Relaxed structures: Zr3Cd on amorphous SiO2

The learned potential PET-MAD made the oxide and the electrode by melting and quenching. DFT then relaxed the atoms toward forces of 0.1 eV/Å.

A periodic stack of oxide and electrode (Cd13O68Si34Zr40), relaxed in r2SCAN:
155
Lattice="10.5 0 0 0 10.5 0 0 0 26.3192" pbc="T T T"
Si 5.278 1.747 0.044
O 4.905 0.165 0.078
O 3.917 2.572 0.212
Si 2.076 7.84 0.192
O 1.633 6.277 0.26
O 6.264 8.411 0.315
O 8.163 3.896 0.385
Si 4.806 9.12 0.565
O 8.633 9.645 0.573
Si 2.614 3.15 0.942
O 6.393 2.049 1.176
Si 7.596 8.598 1.229
O 1.636 8.736 1.462
Si 7.75 2.849 1.587
O 8.444 7.223 1.553
O 1.864 1.993 1.767
O 8.926 1.766 1.927
O 3.122 4.298 1.967
O 4.494 9.173 2.148
O 7.045 9.049 2.68
O 10.389 10.049 2.807
O 7.381 3.665 2.947
Si 1.394 9.39 2.943
Si 8.646 6.866 3.111
Si 9.583 0.931 3.188
Si 5.566 9.341 3.336
Si 1.785 1.728 3.369
O 2.274 0.168 3.491
Si 3.392 4.227 3.562
O 9.626 5.632 3.656
O 0.243 1.864 3.85
O 7.206 6.636 3.84
O 5.742 0.345 3.86
O 4.959 4.08 3.869
O 1.848 8.171 3.938
O 2.661 2.871 4.117
O 2.84 5.628 4.147
O 9.47 7.928 4.102
O 8.411 0.634 4.247
Si 6.453 3.661 4.285
O 5.039 8.417 4.521
Si 6.928 0.77 4.893
Si 2.28 6.937 4.898
Si 9.932 6.606 4.994
O 6.572 2.309 5.125
Si 7.213 6.242 5.424
O 6.952 4.663 5.452
O 0.882 6.517 5.641
O 8.724 6.418 6.085
O 3.344 7.318 6.08
Si 4.887 8.113 6.141
O 6.872 10.392 6.235
O 6.097 6.977 6.279
Cd 2.731 0.219 7.222
Cd 8.886 9.981 7.484
Cd 9.406 3.754 7.695
Cd 1.896 3.857 7.853
Zr 5.722 10.127 7.981
Cd 6.371 4.447 8.179
Zr 3.196 7.861 8.373
Zr 0.455 1.354 8.769
Zr 4.347 2.285 8.952
Zr 0.408 8.751 9.208
Zr 7.572 1.867 9.463
Zr 8.508 6.527 9.49
Cd 1.065 5.93 9.758
Zr 3.929 5.121 9.876
Zr 5.578 7.488 10.128
Zr 2.725 10.403 10.299
Zr 8.115 9.286 10.408
Zr 9.772 3.62 10.67
Zr 5.56 0.077 10.895
Zr 2.079 2.826 10.855
Zr 6.779 4.422 11.113
Zr 10.495 0.283 11.563
Zr 2.788 7.909 11.686
Zr 10.254 7.638 12.098
Zr 4.683 2.578 12.152
Zr 7.816 1.804 12.473
Zr 1.579 5.05 12.663
Zr 7.4 6.869 12.681
Zr 4.526 5.691 12.936
Zr 5.357 8.838 13.386
Zr 2.876 0.178 13.469
Zr 9.248 4.597 13.547
Zr 8.37 9.637 13.544
Zr 0.768 2.254 13.698
Zr 6.453 3.798 14.248
Zr 2.122 6.939 14.552
Zr 0.495 9.598 14.821
Zr 5.714 1.003 14.852
Zr 3.462 3.362 14.899
Zr 9.39 7.067 15.248
Zr 8.952 1.668 15.315
Zr 6.075 6.482 15.488
Zr 0.767 4.359 15.841
Zr 3.779 9.024 15.9
Zr 7.007 9.2 16.084
Zr 1.751 1.163 16.31
Cd 8.356 4.493 16.698
Cd 3.485 5.845 16.96
Cd 5.636 3.787 17.166
Cd 1.158 7.792 17.231
Cd 9.657 9.947 17.427
Cd 4.48 1.103 17.51
Cd 7.382 1.417 17.748
O 3.099 10.137 20.194
O 3.148 2.475 20.319
O 4.446 4.979 20.282
O 7.666 0.827 20.441
O 4.766 7.761 20.435
O 9.755 9.557 20.665
O 5.634 2.694 20.864
Si 4.301 9.263 20.907
O 5.415 10.463 20.942
Si 2.748 1.049 20.992
Si 4.229 3.514 20.993
O 1.142 1.014 21.152
Si 6.31 1.291 21.241
Si 4.722 6.308 21.225
Si 8.415 10.216 21.374
Si 0.188 10.383 21.769
O 6.051 5.911 22.139
O 7.355 9.195 22.062
O 3.459 6.346 22.258
O 3.787 8.993 22.426
O 9.356 0.521 22.479
O 3.516 1.039 22.451
O 3.723 3.805 22.521
O 6.885 1.499 22.746
O 0.965 9.459 22.828
Si 3.438 5.169 23.384
Si 3.905 10.268 23.417
Si 6.726 9.088 23.581
Si 6.12 6.095 23.793
O 6.04 7.693 23.903
O 5.479 10.142 23.882
O 8.232 3.372 24.087
Si 7.285 2.067 24.202
O 2.03 5.207 24.163
O 4.742 5.412 24.354
Si 1.228 9.66 24.416
O 8.081 9.202 24.451
O 2.728 10.315 24.547
O 7.41 5.644 24.685
O 5.868 2.294 24.953
O 10.472 10.437 25.094
O 8.126 1.122 25.206
Si 8.489 4.519 25.218
O 10.026 5.094 25.22
O 1.286 8.246 25.155
Si 8.888 10.231 25.402
Si 1.139 5.116 25.53
O 1.541 3.713 26.208
O 3.661 8.166 26.245

A periodic stack of oxide and electrode (Cd13O68Si34Zr40), relaxed in r2SCAN:
155
Lattice="10.5 0 0 0 10.5 0 0 0 27.089" pbc="T T T"
O 1.638 6.319 0.01
O 3.804 0.433 0.055
O 2.861 3.993 0.613
O 5.526 9.067 0.847
Si 6.919 8.273 0.953
O 10.287 7.984 1.128
Si 0.755 6.702 1.325
O 8.097 9.301 1.336
Si 4.457 10.181 1.308
O 10.412 5.334 1.604
O 1.872 1.786 1.921
O 3.224 9.339 1.949
O 10.288 0.04 2.012
Si 9.536 9.106 2.047
Si 2.66 3.228 2.054
O 6.793 7.094 2.092
O 5.201 0.794 2.218
O 10.081 2.729 2.614
O 1.72 7.18 2.552
Si 0.478 1.348 2.674
O 4.044 2.997 2.838
Si 0.113 4.267 2.822
O 4.27 7.028 2.825
Si 3.015 8.06 2.918
O 1.725 4.149 3.007
Si 5.758 7.42 3.293
Si 4.871 1.754 3.484
O 9.308 8.539 3.558
O 5.897 9.057 3.615
O 9.937 5.003 4.046
O 0.779 0.886 4.209
O 6.128 2.393 4.279
O 2.955 8.721 4.394
O 3.97 0.828 4.477
O 6.043 7.079 4.88
O 7.561 4.6 5.104
Si 9.136 8.417 5.176
Si 6.166 8.716 5.213
Si 3.553 9.972 5.254
O 8.531 2.21 5.438
Si 7.103 3.034 5.427
Si 9.058 5.209 5.37
O 9.153 6.841 5.641
Si 0.734 0.24 5.692
O 7.682 9.033 5.67
O 10.299 9.393 5.795
O 4.919 9.404 6.017
O 2.263 10.373 6.173
O 9.765 4.24 6.504
O 0.194 1.423 6.704
Si 9.4 2.588 6.812
O 6.536 2.946 6.934
Zr 7.357 2.67 8.79
Zr 10.19 1.203 8.992
Cd 3.015 9.417 8.956
Cd 0.174 4.288 9.097
Cd 7.62 9.983 9.214
Zr 5.451 7.316 9.607
Cd 2.652 5.808 9.698
Cd 8.084 5.553 9.782
Cd 4.085 1.838 9.873
Zr 0.083 8.585 10.022
Zr 5.342 4.66 10.837
Zr 5.33 9.627 11.138
Zr 1.6 0.405 11.167
Zr 9.395 3.11 11.494
Zr 7.978 7.934 11.515
Zr 2.949 8.056 11.55
Zr 6.455 1.909 11.699
Zr 1.959 3.388 11.675
Zr 0.197 5.95 11.706
Zr 9.105 0.231 11.79
Zr 7.605 4.742 12.932
Zr 5.63 6.9 13.003
Zr 3.63 1.04 13.07
Zr 0.518 8.701 13.15
Zr 2.869 5.75 13.353
Zr 4.997 3.622 13.722
Zr 6.753 10.012 13.674
Cd 0.58 1.445 13.864
Cd 8.615 7.178 14.283
Zr 10.248 4.455 14.411
Zr 3.838 8.74 14.448
Zr 8.046 2.158 14.46
Zr 2.367 3.518 15.344
Zr 9.392 9.901 15.439
Zr 4.957 1.008 15.682
Zr 4.718 5.869 15.726
Zr 1.275 6.931 15.761
Zr 7.544 4.76 16.047
Zr 6.432 8.491 16.285
Zr 1.968 10.026 16.413
Zr 0.007 1.837 17.024
Zr 9.046 7.224 17.17
Zr 7.551 1.091 17.338
Cd 5.4 3.376 17.556
Zr 10.393 4.58 17.566
Cd 3.684 7.948 17.732
Cd 2.863 2.119 17.776
Cd 2.986 5.142 17.967
Zr 4.937 0.067 18.472
Zr 6.247 6.257 18.473
Zr 10.224 9.873 18.476
Zr 0.962 7.154 18.937
Cd 7.429 9.027 19.063
O 0.231 5.163 19.654
Si 0.766 1.746 19.802
O 2.421 1.884 20.316
O 0.392 0.081 20.539
O 4.905 0.912 20.669
O 6.155 5.611 20.765
O 8.591 4.215 20.932
Si 10.232 4.301 20.922
O 0.238 2.788 21.01
Si 3.757 2.116 21.123
O 4.402 3.6 21.203
O 0.262 7.835 21.255
Si 7.579 5.236 21.619
Si 0.355 9.475 21.717
Si 5.231 4.773 21.935
O 8.435 6.549 22.025
Si 4.912 0.352 22.248
O 0.181 5.268 22.206
Si 10.041 6.747 22.326
O 4.295 9.376 22.468
O 3.775 1.49 22.646
O 9.49 9.662 22.587
O 6.639 4.454 22.737
O 1.661 9.573 22.657
O 4.254 5.594 22.899
O 6.289 0.554 23.058
Si 2.994 9.135 23.447
O 10.178 7.482 23.779
O 2.917 7.58 23.877
Si 9.246 8.825 23.966
O 7.753 8.237 24.097
O 10.42 1.917 24.234
Si 3.98 6.422 24.28
Si 6.367 0.669 24.695
O 5.359 7.159 24.732
O 3.212 10.037 24.756
O 7.824 1.278 25.107
O 9.617 9.886 25.142
Si 9.435 1.016 25.243
O 5.05 1.504 25.16
Si 6.56 8.145 25.18
O 6.113 9.698 25.328
O 3.367 5.418 25.406
O 2.366 1.868 25.51
Si 0.855 2.431 25.523
Si 3.609 0.849 25.619
O 1.068 4.024 25.781
O 10.265 1.65 26.539
Si 2.244 4.928 26.499
O 7.157 7.61 26.586

A periodic stack of oxide and electrode (Cd13O68Si34Zr40), relaxed in r2SCAN:
155
Lattice="10.5 0 0 0 10.5 0 0 0 27.2647" pbc="T T T"
O 3.527 6.872 0.101
Si 3.006 5.368 0.287
O 0.708 1.969 0.574
O 1.434 5.443 0.726
Si 1.555 9.469 0.665
Si 0.352 6.659 0.797
O 1.177 7.997 1.139
Si 4.054 2.886 1.417
O 3.875 4.514 1.372
O 6.383 8.59 1.434
O 1.678 10.454 1.936
Si 1.343 1.542 2.024
O 9.733 6.584 1.952
O 2.74 2.329 2.189
O 5.362 2.312 2.173
O 7.15 0.328 2.673
Si 6.883 9.213 2.841
O 0.293 1.819 3.222
Si 6.333 1.618 3.269
O 8.286 8.452 3.284
Si 9.422 7.258 3.396
O 5.576 9.066 3.847
O 7.243 2.801 3.908
O 0.385 7.601 4.111
O 8.809 6.047 4.26
O 5.525 0.992 4.539
O 0.032 3.937 4.715
O 3.163 0.036 4.819
Si 0.014 2.306 4.753
O 4.696 4.36 4.846
Si 4.755 10.09 4.844
O 2.37 5.737 5.078
Si 9.585 5.118 5.333
O 9.052 1.912 5.421
Si 1.263 6.949 5.359
Si 7.748 2.937 5.465
O 1.186 1.65 5.647
Si 3.844 5.47 5.711
Si 2.621 1.017 6.046
O 8.344 4.342 6.022
O 4.514 6.893 5.999
O 2.173 8.105 6.043
O 3.757 2.168 6.112
Si 4.841 3.314 6.125
O 0.074 6.122 6.174
O 4.744 9.405 6.341
O 6.368 2.814 6.364
Si 3.709 8.108 6.807
O 4.103 4.489 7.117
O 2.579 0.446 7.565
Cd 0.498 4.175 8.48
Cd 9.251 1.166 8.843
Zr 4.335 10.125 8.855
Cd 2.707 7.272 9.051
Cd 6.553 2.042 9.325
Zr 1.816 1.359 9.448
Zr 3.367 4.17 9.371
Cd 8.217 6.328 9.906
Cd 10.337 8.843 9.898
Zr 9.325 3.483 10.75
Zr 5.274 7.755 10.723
Zr 7.462 9.98 10.681
Zr 0.89 6.046 10.856
Zr 4.279 1.858 11.179
Zr 6.228 4.402 11.309
Zr 2.539 9.268 11.257
Zr 10.304 0.724 11.825
Zr 3.604 5.541 12.12
Zr 1.59 3.455 12.417
Zr 8.82 7.712 12.397
Zr 7.393 1.821 12.817
Zr 5.422 9.938 12.961
Zr 6.094 6.753 13.35
Zr 2.578 0.921 13.436
Zr 8.532 4.671 13.472
Zr 0.839 6.157 13.795
Zr 3.349 8.14 13.878
Zr 0.568 9.41 13.949
Zr 4.944 3.306 13.959
Zr 10.346 2.03 14.671
Zr 8.19 10.088 14.999
Zr 8.603 6.971 15.265
Zr 3.298 5.901 15.682
Cd 5.675 8.312 15.834
Zr 5.385 0.857 15.87
Cd 6.245 5.237 15.92
Zr 7.775 2.653 15.971
Zr 2.508 2.999 16.005
Zr 2.67 10.142 16.201
Zr 0.014 4.883 16.361
Zr 0.824 7.809 16.392
Zr 10.255 0.041 17.404
Zr 8.205 8.359 17.842
Zr 5.228 3.187 17.98
Zr 10.39 2.83 18.176
Cd 8.014 5.037 18.22
Zr 7.49 1.032 18.382
Zr 2.449 4.867 18.366
Cd 5.188 9.554 18.396
Cd 2.892 7.892 18.467
Cd 2.583 1.447 18.585
Cd 5.422 6.366 18.575
Zr 0.014 6.61 19.022
O 6.14 2.137 19.814
Si 9.766 0.818 20.066
O 10.198 2.517 20.554
O 8.168 0.927 20.759
O 0.228 10.385 21.077
Si 6.636 1.419 21.181
O 0.433 7.493 21.167
O 0.9 4.834 21.33
O 5.749 0.064 21.451
Si 0.1 3.428 21.815
Si 0.201 9.019 21.91
Si 1.032 6.262 22.139
O 9.198 8.881 22.453
O 6.551 2.259 22.596
O 2.517 6.713 22.595
O 4.091 8.874 22.735
O 1.045 2.565 22.819
O 9.366 3.98 22.753
Si 5.384 9.832 22.852
O 1.413 9.015 23.008
Si 2.776 8.16 23.338
O 6.676 8.963 23.331
O 0.096 6.152 23.454
Si 8.244 9.079 23.721
O 5.068 0.538 23.91
Si 5.869 1.96 24.055
Si 9.79 4.866 24.067
O 8.521 0.017 24.408
Si 1.085 2.595 24.444
O 4.958 3.182 24.6
O 8.692 7.964 24.766
O 2.588 2.451 24.941
O 0.343 3.968 24.918
O 2.969 7.925 24.926
O 8.59 5.388 25.011
O 0.359 1.365 25.167
O 6.895 1.774 25.289
Si 3.777 3.187 25.71
Si 7.864 0.597 25.779
Si 8.681 6.795 25.845
O 3.253 4.664 26.106
O 5.224 8.407 26.237
Si 3.654 8.144 26.382
O 10.08 6.752 26.649
O 7.25 9.852 26.588
Si 10.482 1.062 26.704
O 8.898 1.284 26.804
O 7.442 7.126 26.827
O 0.359 10.012 26.98
O 4.141 2.424 27.11
Si 6.582 8.484 27.102
O 2.945 9.409 27.103

A periodic stack of oxide and electrode (Cd13O68Si34Zr40), relaxed in r2SCAN:
155
Lattice="10.5 0 0 0 10.5 0 0 0 26.6213" pbc="T T T"
Si 7.782 3.882 0.097
O 6.517 4.877 0.167
O 0.481 2.616 0.618
O 9.129 4.577 0.647
Si 5.019 5.301 0.615
O 8.926 9.372 0.886
O 3.031 2.075 1.027
O 7.547 2.571 1.031
O 1.127 5.122 1.175
Si 10.474 3.991 1.314
O 4.945 6.734 1.376
Si 3.859 7.944 1.351
O 4.478 4.171 1.626
O 2.396 7.365 1.696
O 10.254 7.315 1.794
O 5.36 1.723 2.147
Si 4.055 2.69 2.106
Si 1.121 6.485 2.059
Si 9.597 8.728 2.204
Si 6.891 2.141 2.441
O 4.188 9.082 2.427
O 10.219 3.795 2.908
O 0.292 9.614 2.858
O 7.779 0.992 3.192
O 8.421 8.641 3.31
O 6.838 3.35 3.538
O 3.386 2.812 3.561
O 1.07 5.993 3.611
O 7.574 6.126 3.578
O 1.315 1.281 3.891
Si 4.528 9.031 4.007
Si 7.412 7.682 4.108
O 5.935 8.242 4.133
Si 0.318 4.66 4.159
Si 0.584 10.395 4.24
O 4.665 0.058 4.514
Si 2.253 2.393 4.639
Si 8.182 0.78 4.763
O 3.417 8.231 4.838
O 9.641 0.163 4.976
O 1.351 3.733 4.964
O 9.584 5.068 5.123
Si 8.102 5.688 5.085
Si 6.87 3.17 5.152
O 1.353 9.577 5.401
O 8.255 2.288 5.486
O 7.02 0.012 5.561
O 7.978 7.243 5.618
O 5.652 2.256 5.672
Si 5.485 0.613 5.807
O 7.071 4.636 5.781
O 2.763 1.936 6.072
Si 2.374 8.271 6.15
O 4.85 0.119 7.158
Zr 0.532 10.186 7.482
Zr 9.351 2.304 7.685
Zr 1.994 2.831 7.768
Cd 4.754 7.241 7.762
Cd 10.294 5.1 8.276
Cd 8.996 7.908 8.253
Zr 1.975 7.359 8.533
Zr 3.567 10.184 8.679
Cd 6.179 2.463 8.834
Cd 7.155 5.397 8.92
Zr 8.368 0.255 9.459
Zr 4.204 4.889 9.46
Zr 0.913 1.191 9.952
Zr 6.387 8.194 10.14
Zr 0.358 8.951 10.42
Cd 9.127 3.088 10.496
Zr 3.43 2.394 10.614
Zr 1.363 4.7 10.762
Zr 9.044 6.392 11.047
Zr 5.913 0.447 11.113
Zr 3.583 7.12 11.143
Zr 6.409 3.743 11.594
Zr 3.097 9.919 11.825
Zr 8.356 9.089 12.324
Zr 6.346 6.562 12.6
Zr 1.026 7.315 12.801
Zr 1.523 2.395 12.996
Zr 3.474 4.745 12.982
Zr 9.364 4.223 13.137
Zr 8.153 1.577 13.333
Zr 4.653 1.929 13.337
Cd 0.374 10.203 13.357
Zr 5.824 9.387 13.692
Zr 3.751 7.481 14.302
Zr 8.796 6.842 14.354
Zr 6.227 4.317 14.468
Zr 3.059 -0.001 14.894
Zr 0.994 5.177 15.023
Zr 8.598 9.714 15.454
Zr 0.167 1.871 15.6
Cd 6.043 1.233 15.848
Zr 1.103 8.25 15.805
Zr 2.973 3.02 15.855
Zr 8.463 4.007 16.16
Zr 6.407 6.783 16.169
Zr 3.483 5.732 16.641
Cd 4.194 8.818 17.038
Zr 5.631 3.868 17.347
Cd 9.484 6.683 17.322
Cd 2.075 0.594 17.612
Cd 8.371 1.47 17.629
Zr 0.563 4.002 17.726
Cd 10.128 9.568 18.074
O 5.408 3.85 19.584
O 3.073 2.162 20.637
O 7.947 3.101 20.58
O 0.292 3.254 20.552
Si 4.166 3.42 20.673
Si 6.572 3.937 20.836
O 2.895 4.477 20.869
O 9.618 1.007 21.147
Si 1.85 3.203 21.149
Si 9.377 2.612 21.229
O 0.475 9.096 21.191
O 6.9 5.461 21.258
O 9.046 6.989 21.39
O 5.374 3.325 21.817
Si 10.076 8.022 22.079
Si 10.304 10.362 22.052
Si 7.81 6.361 22.256
O 1.592 2.955 22.721
O 9.164 2.962 22.786
O 9.275 9.304 22.792
O 7.07 7.618 22.956
O 0.765 0.512 23.186
O 0.395 7.174 23.192
O 8.359 5.398 23.429
O 2.617 5.047 23.679
Si 1.584 3.87 24.044
Si 9.042 4.044 23.98
O 5.305 9.366 24.135
O 3.647 7.337 24.174
Si 6.683 8.447 24.289
O 0.073 4.336 24.411
Si 0.917 0.001 24.728
Si 0.7 7.604 24.735
O 1.502 9.008 24.68
Si 3.022 6.033 24.873
Si 4.561 8.275 25.106
O 7.73 9.341 25.087
O 8.124 3.469 25.178
O 9.961 0.031 25.417
O 2.218 3.254 25.379
O 5.969 7.437 25.373
O 1.605 6.529 25.513
O 9.822 7.856 25.535
O 1.867 0.814 25.716
Si 9.095 9.266 25.908
O 4.016 5.394 25.959
Si 1.891 2.192 26.542
O 3.851 8.644 26.5

A periodic stack of oxide and electrode (Cd13O68Si34Zr40), relaxed in r2SCAN:
155
Lattice="10.5 0 0 0 10.5 0 0 0 26.7867" pbc="T T T"
Si 1.072 6.047 0.166
O 1.583 1.835 0.621
O 7.683 9.947 0.586
Si 0.66 3.185 0.744
O 5.131 8.086 0.741
O 1.269 4.654 0.985
O 1.125 9.739 0.951
O 0.652 7.158 1.258
Si 6.052 5.225 1.455
O 4.562 5.819 1.72
O 7.37 6.24 1.67
O 10.034 2.93 1.897
Si 1.339 8.452 1.923
Si 4.368 7.419 1.999
O 2.887 8.033 2.116
Si 7.841 10.239 2.159
O 9.385 0.089 2.502
O 6.909 1.047 2.565
O 6.544 4.334 2.768
Si 7.703 5.486 3.116
O 7.474 8.937 3.052
O 0.618 8.803 3.338
O 9.143 4.846 3.426
O 5.125 7.703 3.378
Si 9.852 3.387 3.456
Si 10.416 10.221 3.707
O 1.114 0.822 3.805
Si 6.183 1.126 4.007
Si 6.566 8.004 4.022
O 0.854 3.407 4.109
O 7.356 6.575 4.253
O 5.404 10.245 4.28
O 8.927 2.394 4.375
O 5.251 2.299 4.649
Si 1.315 2.036 4.877
O 9.579 10.292 5.115
O 7.277 0.758 5.256
O 2.778 2.049 5.532
O 6.421 8.486 5.575
Si 9.049 1.317 5.662
Si 6.09 10.091 5.905
Si 4.345 1.923 6.01
O 0.2 1.809 6.053
O 4.761 0.408 6.523
O 8.503 1.554 7.221
O 4.585 2.856 7.293
O 6.835 9.925 7.438
Cd 6.615 6.631 7.467
Cd 9.843 8.813 7.494
Cd 1.172 1.69 8.107
Cd 9.322 5.912 8.203
Si 8.007 0.269 8.407
Cd 3.931 6.151 8.8
Cd 1.414 4.516 8.85
Zr 8.185 2.959 9.189
Zr 5.656 9.185 9.202
Zr 4.677 2.954 9.322
Zr 1.231 7.51 9.316
Cd 2.8 10.298 9.721
Zr 10.222 10.397 10.047
Zr 6.483 5.964 10.283
Zr 8.625 8.052 10.429
Zr 6.951 0.738 10.821
Zr 1.515 2.344 10.915
Zr 9.671 4.916 10.943
Zr 3.47 7.803 11.244
Zr 2.782 4.697 11.603
Zr 6.555 3.482 11.778
Zr 4.154 1.034 12.153
Zr 0.671 7.311 12.345
Zr 6.091 8.671 12.303
Zr 9.322 2.005 12.357
Zr 1.399 10.298 12.711
Zr 8.01 6.495 13.001
Zr 4.888 5.799 13.126
Zr 8.969 9.46 13.38
Cd 0.022 4.754 13.705
Zr 6.789 1.028 13.957
Zr 3.574 8.498 14.143
Zr 1.937 2.589 14.155
Zr 7.751 3.875 14.521
Zr 4.68 3.296 15.131
Zr 10.088 1.052 15.328
Zr 0.732 8.366 15.339
Zr 2.397 5.689 15.416
Zr 3.584 0.442 15.486
Zr 6.641 8.811 15.451
Zr 5.69 5.898 15.91
Zr 8.797 6.515 15.895
Cd 10.254 3.886 16.385
Cd 7.516 1.438 16.822
Zr 3.633 7.957 17.195
Zr 9.142 9.296 17.251
Zr 2.238 2.774 17.386
Cd 1.476 10.257 17.555
Zr 7.597 4.29 17.727
Zr 0.761 6.581 17.929
Cd 5.126 2.501 18.026
Cd 5.596 10.149 17.979
Zr 6.713 7.224 18.17
Zr 3.79 5.255 18.261
Si 0.145 4.239 19.02
O 2.512 7.031 19.149
O 7.058 5.544 19.458
O 1.179 2.871 19.553
O 9.1 3.995 19.821
Si 8.078 5.024 20.61
Si 2.377 7.094 20.78
O 2.526 0.848 21.027
Si 1.462 2.111 20.978
O 0.028 1.308 21.235
O 3.234 5.74 21.219
O 8.833 6.315 21.204
O 2.87 8.592 21.223
O 9.671 8.851 21.152
O 0.884 6.882 21.371
O 7.232 4.234 21.735
Si 9.894 7.355 21.824
Si 10.056 10.329 21.815
O 2.067 3.335 21.957
Si 2.452 9.995 21.95
Si 3.197 4.498 22.326
O 4.656 3.759 22.351
O 8.631 0.133 22.499
O 0.933 9.878 22.565
Si 6.221 3.53 22.783
O 6.704 1.966 22.953
O 3.337 10.186 23.287
O 9.681 7.22 23.432
Si 7.976 1.15 23.554
O 2.891 5.313 23.729
O 9.188 2.156 24.006
O 6.375 4.207 24.227
O 2.324 7.978 24.301
Si 2.778 9.529 24.666
Si 3.054 6.572 24.76
O 7.644 0.285 24.882
O 4.61 6.947 25.041
Si 9.282 6.931 24.992
O 8.069 5.856 25.218
O 1.659 10.488 25.341
O 6.516 8.583 25.397
Si 9.388 2.362 25.6
Si 7.216 4.505 25.561
O 9.014 8.43 25.6
O 4.012 9.445 25.693
O 0.007 6.205 25.752
Si 7.78 9.469 25.837
Si 5.063 8.239 25.931
O 8.045 3.175 26.047
O 0.073 3.364 26.013
O 2.506 6.25 26.243
O 9.904 0.943 26.307
Si 0.949 0.481 26.72
O 6.119 4.686 26.739

A periodic stack of oxide and electrode (Cd13O68Si34Zr40), relaxed in r2SCAN:
155
Lattice="10.5 0 0 0 10.5 0 0 0 24.6935" pbc="T T T"
Si 3.554 5.867 0.25
Si 6.323 4.886 0.431
O 8.779 2.696 0.458
O 2.688 4.534 0.619
O 5.143 9.632 0.619
O 7.69 9.995 0.602
Si 3.836 0.089 0.93
O 5 5.647 0.907
Si 0.001 7.037 0.862
O 2.875 7.165 0.868
O 8.889 7.113 0.967
O 0.352 5.47 1.075
O 0.748 2.829 1.358
O 2.635 9.689 1.508
Si 1.381 4.326 1.565
O 7.44 4.935 1.605
Si 9.724 2.356 1.722
O 4.018 1.28 2.026
O 0.721 7.956 1.986
Si 2.325 8.189 1.977
Si 8.034 0.06 2.101
O 9.529 0.763 2.07
Si 8.082 6.33 2.132
O 7.067 1.305 2.462
O 6.804 7.207 2.575
O 9.253 3.33 2.92
O 1.684 4.501 3.162
O 5.452 3.148 3.339
O 7.798 9.47 3.299
O 9.153 6.27 3.359
O 3.016 7.856 3.358
Si 4.251 1.987 3.48
Si 6.57 2.008 3.836
Si 6.886 8.21 3.835
O 2.855 2.429 4.178
O 5.392 8.54 4.319
O 5.305 1.08 4.426
Si 9.152 3.356 4.533
Si 1.77 3.624 4.538
Si 3.966 7.79 4.652
O 7.867 2.321 4.783
O 0.244 3.103 4.965
O 4.195 6.201 4.983
Si 8.887 6.323 4.98
O 7.62 7.393 5.065
O 8.593 4.716 5.218
O 2.342 4.471 5.826
O 3.207 8.558 5.827
O 9.987 6.785 6.036
Si 3.837 5.38 6.39
Cd 5.221 3.136 7.384
Cd 5.569 0.034 7.478
Cd 6.491 7.722 7.562
Zr 2.839 7.932 7.688
Cd 7.738 4.591 8.14
Zr 10.181 6.979 8.072
Zr 1.761 4.296 8.151
Cd 10.3 1.808 8.834
Zr 4.715 5.632 8.919
Zr 3.425 1.349 9.076
Cd 8.761 9.773 9.284
Zr 6.747 1.939 9.654
Zr 4.585 8.83 9.799
Zr 9.91 4.606 10.141
Zr 7.664 6.869 10.087
Zr 1.463 9.761 10.125
Zr 1.946 6.439 10.248
Zr 1.592 2.721 11.134
Cd 4.444 3.594 11.142
Zr 9.05 1.585 11.641
Cd 6.993 9.52 11.615
Zr 9.897 8.045 11.69
Zr 7.291 4.498 11.807
Zr 3.633 0.466 11.933
Zr 5.102 6.809 11.956
Zr 6.251 1.707 12.692
Zr 2.312 8.157 12.682
Zr 0.721 10.495 13.006
Zr 2.678 5.083 13.19
Zr 10.048 5.355 13.196
Zr 7.574 7.315 13.864
Zr 3.813 2.376 14.229
Zr 0.827 2.636 14.248
Zr 5.525 9.538 14.265
Zr 8.418 10.463 14.261
Cd 8.225 3.01 14.389
Zr 5.773 4.864 14.42
Zr 0.039 7.87 14.84
Zr 3.608 7.199 15.2
Zr 3.085 10.251 15.582
Zr 8.573 5.598 15.938
Zr 1.127 5.167 16.028
Zr 6.009 1.443 16.14
Cd 0.104 0.159 16.167
Zr 3.99 4.463 16.396
Zr 7.624 9.087 16.684
Cd 9.706 2.899 16.771
Zr 2.391 2.06 17.076
Zr 5.852 6.75 17.237
Cd 10.175 7.428 17.826
Cd 1.791 9.381 18.049
O 6.792 0.47 18.075
Zr 2.901 6.726 18.123
Zr 4.857 9.451 18.271
O 9.081 1.577 19.036
Si 7.805 7.834 19.009
O 6.781 6.394 19.214
Si 7.494 1.198 19.367
O 1.506 1.729 19.369
O 6.704 2.599 19.641
O 4.091 2.284 19.663
O 1.278 5.513 19.834
Si 10.411 1.796 19.933
O 5.148 4.656 20.258
O 5.338 9.514 20.296
Si 5.354 3.058 20.387
Si 2.751 1.913 20.491
O 10.318 3.3 20.582
Si 6.18 5.856 20.633
O 7.687 8.31 20.613
O 7.461 0.382 20.767
O 10.46 0.594 20.986
Si 1.073 4.256 20.953
O 2.888 7.068 21.018
Si 1.352 6.599 21.121
Si 6.694 9.477 21.18
O 2.308 3.264 21.274
O 7.438 5.203 21.412
O 0.399 7.841 21.445
O 3.05 0.693 21.477
O 5.399 6.965 21.537
O 5.272 2.693 21.968
O 1.012 5.358 22.161
Si 3.969 7.332 22.212
Si 10.441 0.289 22.564
O 7.706 2.495 22.748
O 8.803 6.989 22.718
O 3.682 8.861 22.718
Si 8.15 5.551 22.823
Si 9.994 8.028 22.805
O 6.563 9.317 22.837
Si 2.917 10.302 22.837
O 9.434 9.556 22.861
O 1.331 10.135 23.035
O 10.175 1.74 23.236
O 9.256 4.415 23.223
Si 6.184 2.451 23.281
O 3.707 6.219 23.361
Si 9.036 2.845 23.576
O 5.969 1.019 23.904
O 6.96 5.692 23.885
O 3.385 0.625 24.148
O 0.392 7.621 24.092
Si 6.387 10.032 24.307
O 5.902 3.452 24.515
